Relaxed crystal structures

SrBiGaTiO6 (R3), relaxed in r2SCAN+U:
{"group": "R3", "cell": {"a": 5.546, "c": 13.704}, "sites": [["Sr", "3a", 0, 0, 0], ["Bi", "3a", 0, 0, 0.474], ["Ga", "3a", 0, 0, 0.7576], ["Ti", "3a", 0, 0, 0.2485], ["O", "9b", 0.0173, 0.5482, 0.0219], ["O", "9b", 0.1233, 0.3344, 0.8476]]}

Li3Mn3Ti2O10 (P-1), relaxed in r2SCAN+U:
{"group": "P-1", "cell": {"a": 4.992, "b": 5.184, "c": 7.685, "alpha": 75.86, "beta": 75.17, "gamma": 81.08}, "sites": [["Li", "1a", 0, 0, 0], ["Li", "2i", 0.4924, 0.7385, 0.097], ["Mn", "1h", 0.5, 0.5, 0.5], ["Mn", "2i", 0.0034, 0.1838, 0.6084], ["Ti", "2i", 0.0297, 0.3815, 0.1839], ["O", "2i", 0.1949, 0.8434, 0.5723], ["O", "2i", 0.2117, 0.6224, 0.9748], ["O", "2i", 0.228, 0.069, 0.1463], ["O", "2i", 0.2385, 0.4998, 0.347], ["O", "2i", 0.2537, 0.3115, 0.7143]]}

Li3Mn3Ti2O10 (C2/m), relaxed in r2SCAN+U:
{"group": "C2/m", "cell": {"a": 5.422, "b": 14.35, "c": 5.27, "beta": 113.11}, "sites": [["Li", "2a", 0, 0, 0], ["Li", "4g", 0, 0.2155, 0], ["Mn", "2d", 0, 0.5, 0.5], ["Mn", "4h", 0, 0.3019, 0.5], ["Ti", "4h", 0, 0.1004, 0.5], ["O", "4i", 0.2015, 0, 0.7284], ["O", "8j", 0.2096, 0.2049, 0.7271], ["O", "8j", 0.2463, 0.4019, 0.6941]]}
